Relaxed structures from a DFT study of cyclo[CH2CH2CH2CH2CH2CH2] adsorbed on Ni(111)

They can include metastable forms and reference structures, such as a clean host or a free molecule. Learned potentials proposed many of the starting structures, and made any amorphous part.

A slab (C6H12Ni64, net moment 39.6 μB), relaxed in rev-vdW-DF2 with the first 32 atoms held:
82
Lattice="9.8909 0 0 -4.9455 8.5658 0 0 0 25" pbc="T T F"
Ni 0 0 6
Ni 2.473 0 6
Ni 4.946 0 6
Ni 7.418 0 6
Ni -1.236 2.141 6
Ni 1.236 2.141 6
Ni 3.709 2.141 6
Ni 6.182 2.141 6
Ni -2.473 4.283 6
Ni 0 4.283 6
Ni 2.473 4.283 6
Ni 4.946 4.283 6
Ni -3.709 6.424 6
Ni -1.236 6.424 6
Ni 1.236 6.424 6
Ni 3.709 6.424 6
Ni 0 1.428 8.019
Ni 2.473 1.428 8.019
Ni 4.946 1.428 8.019
Ni 7.418 1.428 8.019
Ni -1.236 3.569 8.019
Ni 1.236 3.569 8.019
Ni 3.709 3.569 8.019
Ni 6.182 3.569 8.019
Ni -2.473 5.71 8.019
Ni 0 5.71 8.019
Ni 2.473 5.71 8.019
Ni 4.946 5.71 8.019
Ni -3.709 7.852 8.019
Ni -1.236 7.852 8.019
Ni 1.236 7.852 8.019
Ni 3.709 7.852 8.019
Ni 1.239 0.713 10.037
Ni 3.713 0.712 10.03
Ni 6.186 0.712 10.03
Ni 8.66 0.712 10.037
Ni 0.004 2.851 10.037
Ni 2.475 2.852 10.033
Ni 4.949 2.854 10.03
Ni 7.424 2.852 10.034
Ni -1.233 4.994 10.03
Ni 1.241 4.994 10.03
Ni 3.714 4.994 10.03
Ni 6.185 4.994 10.03
Ni -2.469 7.136 10.03
Ni 0.004 7.136 10.033
Ni 2.477 7.135 10.03
Ni 4.949 7.138 10.033
Ni 1.245 2.143 12.043
Ni 3.718 2.139 12.026
Ni 6.18 2.139 12.026
Ni 8.652 2.142 12.043
Ni -2.471 4.285 12.026
Ni 0.003 4.291 12.023
Ni 2.478 4.285 12.026
Ni 4.949 4.281 12.03
Ni -3.702 6.418 12.026
Ni -1.232 6.423 12.033
Ni 1.239 6.423 12.033
Ni 3.71 6.418 12.026
Ni -4.941 8.558 12.043
Ni -2.46 8.559 12.023
Ni 0.004 8.563 12.033
Ni 2.468 8.559 12.023
H 8.575 2.15 14.169
H 1.307 2.204 14.164
H 4.987 8.469 14.159
H 7.768 0.125 15.323
H 2.198 0.21 15.313
C 8.627 2.119 15.29
C 1.261 2.169 15.286
H -0.036 3.91 15.333
C -4.903 8.523 15.281
H 7.71 2.624 15.632
H 2.159 2.71 15.625
H 5.009 7.474 15.617
C 1.3 0.705 15.72
C 8.649 0.655 15.726
C -0.015 2.881 15.731
H 8.572 0.604 16.828
H 1.384 0.657 16.822
H -0.015 2.968 16.834

A slab (C6H12Ni64, net moment 39.6 μB), relaxed in rev-vdW-DF2 with the first 32 atoms held:
82
Lattice="9.8909 0 0 -4.9455 8.5658 0 0 0 25" pbc="T T F"
Ni 0 0 6
Ni 2.473 0 6
Ni 4.946 0 6
Ni 7.418 0 6
Ni -1.236 2.141 6
Ni 1.236 2.141 6
Ni 3.709 2.141 6
Ni 6.182 2.141 6
Ni -2.473 4.283 6
Ni 0 4.283 6
Ni 2.473 4.283 6
Ni 4.946 4.283 6
Ni -3.709 6.424 6
Ni -1.236 6.424 6
Ni 1.236 6.424 6
Ni 3.709 6.424 6
Ni 0 1.428 8.019
Ni 2.473 1.428 8.019
Ni 4.946 1.428 8.019
Ni 7.418 1.428 8.019
Ni -1.236 3.569 8.019
Ni 1.236 3.569 8.019
Ni 3.709 3.569 8.019
Ni 6.182 3.569 8.019
Ni -2.473 5.71 8.019
Ni 0 5.71 8.019
Ni 2.473 5.71 8.019
Ni 4.946 5.71 8.019
Ni -3.709 7.852 8.019
Ni -1.236 7.852 8.019
Ni 1.236 7.852 8.019
Ni 3.709 7.852 8.019
Ni 1.24 0.714 10.034
Ni 3.713 0.712 10.032
Ni 6.186 0.712 10.032
Ni 8.659 0.714 10.034
Ni 0.004 2.853 10.04
Ni 2.474 2.852 10.034
Ni 4.949 2.854 10.03
Ni 7.424 2.853 10.034
Ni -1.231 4.993 10.034
Ni 1.239 4.993 10.034
Ni 3.713 4.995 10.03
Ni 6.185 4.995 10.03
Ni -2.47 7.135 10.03
Ni 0.004 7.136 10.032
Ni 2.478 7.135 10.03
Ni 4.949 7.135 10.03
Ni 1.246 2.135 12.043
Ni 3.718 2.139 12.027
Ni 6.179 2.139 12.027
Ni 8.65 2.136 12.042
Ni 0.003 4.289 12.042
Ni 2.483 4.285 12.023
Ni 4.949 4.282 12.032
Ni 7.414 4.285 12.023
Ni -3.706 6.422 12.032
Ni -1.235 6.428 12.027
Ni 1.242 6.427 12.027
Ni 3.713 6.422 12.031
Ni -2.466 8.56 12.027
Ni 0.003 8.564 12.032
Ni 2.473 8.56 12.027
Ni 4.949 8.556 12.023
H 1.307 2.079 14.166
H 8.575 2.105 14.167
H 0.018 4.365 14.165
H -0.021 0.355 15.329
C 1.258 2.11 15.288
C 8.625 2.134 15.289
H -2.146 4.119 15.324
H 2.176 4.077 15.325
C 0.017 4.309 15.287
H 2.162 1.577 15.627
H 7.711 1.619 15.629
H 0.027 5.358 15.625
C -0.011 1.384 15.73
C -1.261 3.597 15.727
C 1.281 3.573 15.727
H -0.012 1.294 16.833
H -1.339 3.645 16.83
H 1.361 3.618 16.83

A slab (C6H12Ni64, net moment 39.6 μB), relaxed in rev-vdW-DF2 with the first 32 atoms held:
82
Lattice="9.8909 0 0 -4.9455 8.5658 0 0 0 25" pbc="T T F"
Ni 0 0 6
Ni 2.473 0 6
Ni 4.946 0 6
Ni 7.418 0 6
Ni -1.236 2.141 6
Ni 1.236 2.141 6
Ni 3.709 2.141 6
Ni 6.182 2.141 6
Ni -2.473 4.283 6
Ni 0 4.283 6
Ni 2.473 4.283 6
Ni 4.946 4.283 6
Ni -3.709 6.424 6
Ni -1.236 6.424 6
Ni 1.236 6.424 6
Ni 3.709 6.424 6
Ni 0 1.428 8.019
Ni 2.473 1.428 8.019
Ni 4.946 1.428 8.019
Ni 7.418 1.428 8.019
Ni -1.236 3.569 8.019
Ni 1.236 3.569 8.019
Ni 3.709 3.569 8.019
Ni 6.182 3.569 8.019
Ni -2.473 5.71 8.019
Ni 0 5.71 8.019
Ni 2.473 5.71 8.019
Ni 4.946 5.71 8.019
Ni -3.709 7.852 8.019
Ni -1.236 7.852 8.019
Ni 1.236 7.852 8.019
Ni 3.709 7.852 8.019
Ni 1.242 0.712 10.037
Ni 3.712 0.713 10.037
Ni 6.186 0.712 10.03
Ni 8.658 0.712 10.031
Ni 0.006 2.852 10.034
Ni 2.476 2.852 10.037
Ni 4.947 2.852 10.033
Ni 7.422 2.854 10.03
Ni -1.234 4.994 10.03
Ni 1.239 4.995 10.03
Ni 3.714 4.994 10.03
Ni 6.187 4.994 10.03
Ni -2.469 7.138 10.033
Ni 0.003 7.136 10.03
Ni 2.477 7.136 10.033
Ni 4.95 7.135 10.03
Ni 1.234 2.142 12.043
Ni 3.717 2.144 12.043
Ni 6.19 2.139 12.026
Ni 8.653 2.139 12.026
Ni -2.469 4.281 12.03
Ni 0.002 4.285 12.026
Ni 2.475 4.291 12.023
Ni 4.951 4.286 12.026
Ni -1.229 6.418 12.026
Ni 1.24 6.423 12.033
Ni 3.712 6.423 12.033
Ni 6.183 6.419 12.026
Ni -2.468 8.558 12.043
Ni 0.013 8.559 12.024
Ni 2.476 8.563 12.033
Ni 4.941 8.558 12.023
H 1.14 2.122 14.166
H 3.761 2.245 14.162
H -2.39 8.479 14.168
H 0.386 0.083 15.332
H 4.704 0.283 15.322
C 1.192 2.099 15.288
C 3.715 2.216 15.284
H 2.372 3.922 15.32
C -2.391 8.538 15.29
H 0.261 2.582 15.627
H 4.598 2.782 15.621
H -2.342 7.492 15.631
C 1.252 0.638 15.731
C 3.792 0.755 15.726
C 2.42 2.896 15.725
H 1.178 0.592 16.834
H 3.875 0.715 16.828
H 2.418 2.99 16.827

A slab (C6H12Ni64, net moment 39.6 μB), relaxed in rev-vdW-DF2 with the first 32 atoms held:
82
Lattice="9.8909 0 0 -4.9455 8.5658 0 0 0 25" pbc="T T F"
Ni 0 0 6
Ni 2.473 0 6
Ni 4.946 0 6
Ni 7.418 0 6
Ni -1.236 2.141 6
Ni 1.236 2.141 6
Ni 3.709 2.141 6
Ni 6.182 2.141 6
Ni -2.473 4.283 6
Ni 0 4.283 6
Ni 2.473 4.283 6
Ni 4.946 4.283 6
Ni -3.709 6.424 6
Ni -1.236 6.424 6
Ni 1.236 6.424 6
Ni 3.709 6.424 6
Ni 0 1.428 8.019
Ni 2.473 1.428 8.019
Ni 4.946 1.428 8.019
Ni 7.418 1.428 8.019
Ni -1.236 3.569 8.019
Ni 1.236 3.569 8.019
Ni 3.709 3.569 8.019
Ni 6.182 3.569 8.019
Ni -2.473 5.71 8.019
Ni 0 5.71 8.019
Ni 2.473 5.71 8.019
Ni 4.946 5.71 8.019
Ni -3.709 7.852 8.019
Ni -1.236 7.852 8.019
Ni 1.236 7.852 8.019
Ni 3.709 7.852 8.019
Ni 1.238 0.71 10.033
Ni 3.713 0.712 10.03
Ni 6.188 0.71 10.034
Ni 8.659 0.71 10.037
Ni 0.005 2.853 10.031
Ni 2.478 2.852 10.03
Ni 4.949 2.852 10.03
Ni 7.422 2.853 10.031
Ni -1.233 4.994 10.033
Ni 1.241 4.994 10.03
Ni 3.713 4.996 10.033
Ni 6.185 4.994 10.03
Ni -2.469 7.136 10.03
Ni 0.004 7.136 10.03
Ni 2.478 7.136 10.037
Ni 4.948 7.136 10.037
Ni 0.009 0 12.043
Ni 7.416 0 12.043
Ni -1.233 2.149 12.024
Ni 1.242 2.143 12.026
Ni 3.713 2.139 12.03
Ni 6.184 2.143 12.027
Ni -2.468 4.281 12.033
Ni 0.003 4.281 12.033
Ni 2.473 4.276 12.026
Ni 4.952 4.276 12.026
Ni -3.696 6.416 12.023
Ni -1.233 6.421 12.033
Ni 1.231 6.417 12.023
Ni 3.713 6.415 12.042
Ni -2.464 8.562 12.026
Ni -0.001 8.563 12.027
H 0.095 0.019 14.165
H 7.362 0.017 14.176
H 3.728 6.31 14.155
H 8.678 1.747 15.345
C 3.733 6.36 15.277
H 1.573 6.569 15.325
H 5.894 6.57 15.304
C -4.896 8.547 15.287
C 2.47 8.546 15.297
H 0.959 0.503 15.627
H 6.509 0.502 15.644
H 3.735 5.308 15.608
C 8.68 0.716 15.739
C 2.464 7.08 15.727
C 5.006 7.081 15.716
H 8.684 0.798 16.842
H 2.389 7.027 16.83
H 5.092 7.026 16.817

A slab (C6H12Ni64, net moment 39.6 μB), relaxed in rev-vdW-DF2 with the first 32 atoms held:
82
Lattice="9.8909 0 0 -4.9455 8.5658 0 0 0 25" pbc="T T F"
Ni 0 0 6
Ni 2.473 0 6
Ni 4.946 0 6
Ni 7.418 0 6
Ni -1.236 2.141 6
Ni 1.236 2.141 6
Ni 3.709 2.141 6
Ni 6.182 2.141 6
Ni -2.473 4.283 6
Ni 0 4.283 6
Ni 2.473 4.283 6
Ni 4.946 4.283 6
Ni -3.709 6.424 6
Ni -1.236 6.424 6
Ni 1.236 6.424 6
Ni 3.709 6.424 6
Ni 0 1.428 8.019
Ni 2.473 1.428 8.019
Ni 4.946 1.428 8.019
Ni 7.418 1.428 8.019
Ni -1.236 3.569 8.019
Ni 1.236 3.569 8.019
Ni 3.709 3.569 8.019
Ni 6.182 3.569 8.019
Ni -2.473 5.71 8.019
Ni 0 5.71 8.019
Ni 2.473 5.71 8.019
Ni 4.946 5.71 8.019
Ni -3.709 7.852 8.019
Ni -1.236 7.852 8.019
Ni 1.236 7.852 8.019
Ni 3.709 7.852 8.019
Ni 1.24 0.712 10.03
Ni 3.714 0.713 10.037
Ni 6.184 0.712 10.037
Ni 8.659 0.712 10.03
Ni 0.004 2.854 10.03
Ni 2.478 2.852 10.034
Ni 4.949 2.851 10.037
Ni 7.42 2.852 10.034
Ni -1.232 4.994 10.03
Ni 1.239 4.994 10.03
Ni 3.712 4.994 10.031
Ni 6.186 4.994 10.031
Ni -2.469 7.135 10.03
Ni 0.004 7.138 10.033
Ni 2.476 7.136 10.03
Ni 4.949 7.136 10.033
Ni -1.228 2.139 12.026
Ni 1.235 2.139 12.026
Ni 3.707 2.143 12.043
Ni 6.191 2.142 12.043
Ni -2.468 4.285 12.026
Ni 0.003 4.281 12.03
Ni 2.474 4.286 12.026
Ni 4.949 4.291 12.023
Ni -3.706 6.423 12.033
Ni -1.236 6.418 12.026
Ni 1.243 6.418 12.026
Ni 3.713 6.423 12.033
Ni -4.942 8.563 12.033
Ni -2.478 8.559 12.023
Ni 0.003 8.558 12.043
Ni 2.485 8.558 12.024
H 3.658 2.198 14.168
H 6.281 2.151 14.172
H -0.018 8.468 14.159
H 7.092 0.125 15.322
H 2.771 0.203 15.318
C 6.229 2.118 15.293
C 3.705 2.163 15.29
H 4.999 3.906 15.339
C -0.018 8.52 15.282
H 7.146 2.624 15.636
H 2.805 2.702 15.63
H -0.037 7.47 15.615
C 3.669 0.699 15.723
C 6.211 0.653 15.726
C 4.98 2.877 15.736
H 3.588 0.649 16.826
H 6.289 0.601 16.828
H 4.98 2.962 16.839
